Relaxed surfaces of CdMg5S6 (P31m)

Miller indices refer to the conventional cell with roughly a = 7.0 Å, c = 6.5 Å. A slab's termination, or an adsorbate's site, needn't be the most stable one. Unless it was free, the lattice is the bulk crystal's, which may come from another functional.

A (10-10) slab (2 Cd, 10 Mg and 12 S atoms), relaxed in r2SCAN+rVV10 with the first 8 atoms held:
24
Lattice="6.4953 0 0 0 6.9896 0 0 0 24.4686" pbc="T T F"
S 3.945 0 11.225
Cd 6.494 0 11.225
Mg 3.256 2.35 11.225
S 0.807 2.401 11.225
S 4.043 3.495 13.243
Mg 6.49 3.495 13.243
S 0.807 5.789 13.305
Mg 3.256 5.815 13.26
S 0.764 2.4 7.117
S 4.009 6.904 7.124
Mg 6.3 0.286 7.529
Mg 3.049 2.025 7.563
Mg 0.033 3.484 9.141
S 0.822 5.801 9.14
Mg 3.288 5.809 9.147
S 4.06 3.476 9.213
S 0.815 2.313 15.202
Mg 0.027 0.008 15.325
Mg 3.276 2.316 15.29
S 4.053 6.967 15.263
Cd 6.246 3.853 16.883
Mg 3.018 5.545 16.926
S 3.895 3.392 17.36
S 0.757 6.016 17.41

A (10-10) slab (2 Cd, 10 Mg and 12 S atoms), relaxed in r2SCAN+rVV10:
24
Lattice="6.4953 0 0 0 6.9896 0 0 0 24.5924" pbc="T T F"
S 0.793 5.902 7.031
S 4.035 3.41 7.172
Mg 6.317 3.817 7.586
Mg 3.052 5.513 7.603
Cd 0.066 0.005 9.165
Mg 3.315 2.326 9.2
S 0.85 2.427 9.27
S 3.992 6.961 9.296
Mg 0.046 3.492 11.324
S 4.088 3.476 11.254
S 0.847 5.799 11.305
Mg 3.303 5.8 11.346
Mg 3.303 2.306 13.247
S 0.847 2.304 13.288
Mg 0.046 6.986 13.268
S 4.088 6.97 13.338
S 3.992 3.466 15.297
S 0.85 5.922 15.322
Cd 0.066 3.5 15.427
Mg 3.315 5.821 15.393
Mg 6.317 0.322 17.006
Mg 3.052 2.018 16.989
S 4.035 6.904 17.421
S 0.793 2.407 17.561

A (11-20) slab (3 Cd, 15 Mg and 18 S atoms), relaxed in r2SCAN+rVV10 with the first 12 atoms held:
36
Lattice="6.4953 0 0 0 12.1063 0 0 0 22.5702" pbc="T T F"
S 4.043 2.018 10.685
Mg 6.49 2.018 10.685
S 3.945 6.053 10.685
Cd 6.494 6.053 10.685
S 4.043 10.089 10.685
Mg 6.49 10.089 10.685
S 0.807 0 11.778
Mg 3.256 0 11.83
S 0.807 3.974 11.885
Mg 3.256 4.018 11.86
S 0.807 8.133 11.885
Mg 3.256 8.088 11.86
S 3.787 0 7.103
S 3.923 4.032 7.125
S 3.923 8.074 7.125
Mg 6.192 4.043 7.578
Mg 6.192 8.063 7.578
Cd 6.108 0 7.689
Mg 3.269 2.036 8.297
S 0.797 6.053 8.253
Mg 3.281 6.053 8.266
Mg 3.269 10.07 8.297
S 0.793 2.076 8.373
S 0.793 10.03 8.373
S 3.957 0 14.181
S 4.037 4.033 14.186
S 4.037 8.073 14.186
Cd 0.073 0 14.275
Mg 0.034 4.04 14.263
Mg 0.034 8.066 14.263
Mg 2.94 2.032 14.935
Mg 2.958 6.053 14.904
Mg 2.94 10.074 14.935
S 0.693 6.053 15.399
S 0.69 2.084 15.51
S 0.69 10.022 15.51

A (21-30) slab (5 Cd, 25 Mg and 30 S atoms), relaxed in r2SCAN+rVV10 with the first 24 atoms held:
60
Lattice="6.4953 0 0 0 18.4926 0 0 0 25.8428" pbc="T T F"
S 0.807 6.151 10.933
S 3.945 0 11.003
Cd 6.494 0 11.003
Mg 3.256 6.16 10.984
Mg 3.256 2.22 11.772
S 0.807 2.269 11.789
S 4.043 14.53 11.766
Mg 6.49 14.53 11.766
S 4.043 10.567 12.528
Mg 6.49 10.567 12.528
Mg 3.256 16.717 12.541
S 0.807 16.677 12.575
S 0.807 12.755 13.221
S 3.945 6.605 13.291
Cd 6.494 6.605 13.291
Mg 3.256 12.765 13.272
S 4.043 2.642 14.054
Mg 6.49 2.642 14.054
Mg 3.256 8.825 14.06
S 0.807 8.874 14.077
Mg 3.256 4.828 14.829
S 4.043 17.172 14.816
Mg 6.49 17.172 14.816
S 0.807 4.789 14.863
S 3.966 1.278 7.121
Mg 6.244 1.521 7.615
S 0.733 3.637 7.916
S 3.949 15.808 7.882
Mg 3.013 3.121 8.228
Mg 6.218 15.959 8.329
S 3.807 11.853 8.636
Mg 3.297 17.992 8.628
S 0.806 18.076 8.608
Cd 6.132 11.989 9.2
S 3.94 7.874 9.43
Mg 3.284 14.079 9.42
S 0.806 14.165 9.484
Mg 6.223 7.968 9.841
Mg 0.009 3.969 10.186
Mg 3.28 10.073 10.185
S 4.042 3.951 10.253
S 0.799 10.066 10.266
S 0.799 0.879 15.505
Mg 3.254 0.867 15.593
S 3.962 13.221 15.582
Cd 0.082 13.261 15.675
Mg 2.969 15.375 15.968
S 4.046 9.245 16.347
Mg 0.046 9.281 16.42
S 0.7 15.554 16.468
Mg 2.955 11.361 16.703
S 4.041 5.252 17.119
Mg 0.045 5.358 17.186
S 0.703 11.437 17.272
Mg 2.981 7.388 17.441
Cd 6.215 1.794 17.581
S 3.87 1.187 17.902
S 0.716 7.53 17.928
Mg 2.963 3.346 18.182
S 0.717 3.661 18.792

A (11-21) slab (4 Cd, 20 Mg and 24 S atoms), relaxed in r2SCAN+rVV10 with the first 18 atoms held:
48
Lattice="9.5417 0 0 1.8616 9.3583 0 0 0 26.6904" pbc="T T F"
S 8.718 7.154 11.629
S 4.23 0.861 11.675
S 1.67 3.98 11.675
S 7.312 3.31 12.162
S 4.673 6.526 12.162
S 0.33 0.271 12.256
Mg 9.545 2.613 12.835
Cd 6.983 5.73 12.836
Mg 4.425 8.852 12.835
Mg 5.626 1.984 13.345
Mg 3.044 5.13 13.345
Mg 10.047 8.245 13.371
S 4.296 3.526 14.706
S 6.79 0.352 14.752
S 1.67 6.591 14.752
S 9.793 2.897 15.239
S 4.752 9.04 15.239
S 7.312 6.001 15.334
Mg 6.622 5.312 8.147
Mg 3.898 8.593 8.153
S 1.588 1.46 8.537
S 8.64 4.326 8.619
S 5.925 7.498 8.649
S 7.026 0.667 8.893
S 2.18 7.077 8.999
S 4.845 3.891 9.071
Cd 9.261 0.222 9.747
Mg 7.038 2.87 9.748
Mg 4.184 6.064 9.857
Mg 3.05 2.476 10.144
Mg 10.001 5.614 10.116
Mg 7.434 8.725 10.216
Cd 2.539 2.148 15.783
Mg 7.021 8.318 15.821
Mg 9.507 5.19 15.947
Mg 2.981 7.642 16.284
Mg 8.211 1.54 16.448
Mg 5.677 4.667 16.486
S 6.992 3.124 17.818
S 1.962 9.289 17.809
S 4.277 6.29 17.863
Mg 4.62 9.009 18.112
Mg 5.276 1.712 18.31
Cd 9.6 7.765 18.297
S 7.157 8.686 18.296
S 2.943 2.222 18.395
Mg 2.554 4.681 18.358
S 9.837 5.352 18.374
